Relaxed surfaces of AlAs (F-43m)

Miller indices refer to the conventional cell with roughly a = 5.7 Å. A slab's termination, or an adsorbate's site, needn't be the most stable one. Unless it was free, the lattice is the bulk crystal's, which may come from another functional.

A (110) slab (11 Al and 11 As atoms), relaxed in r2SCAN+rVV10 with the first 6 atoms held:
22
Lattice="4.006 0 0 0 5.6653 0 0 0 33.9499" pbc="T T F"
Al 0 0 14.972
As 2.003 1.416 14.972
Al 2.003 2.833 16.975
As 0 4.249 16.975
Al 0 0 18.978
As 2.003 1.416 18.978
As 2.003 1.571 6.747
Al 0 0.412 7.426
Al 2.003 2.804 8.875
As 0 4.225 8.98
As 2.003 1.427 10.943
Al 0 5.663 10.99
Al 2.003 2.825 12.96
As 0 4.24 12.979
Al 2.003 2.825 20.99
As 0 4.24 20.97
As 2.003 1.427 23.007
Al 0 5.663 22.96
As 0 4.225 24.97
Al 2.003 2.804 25.075
Al 0 0.412 26.524
As 2.003 1.571 27.203
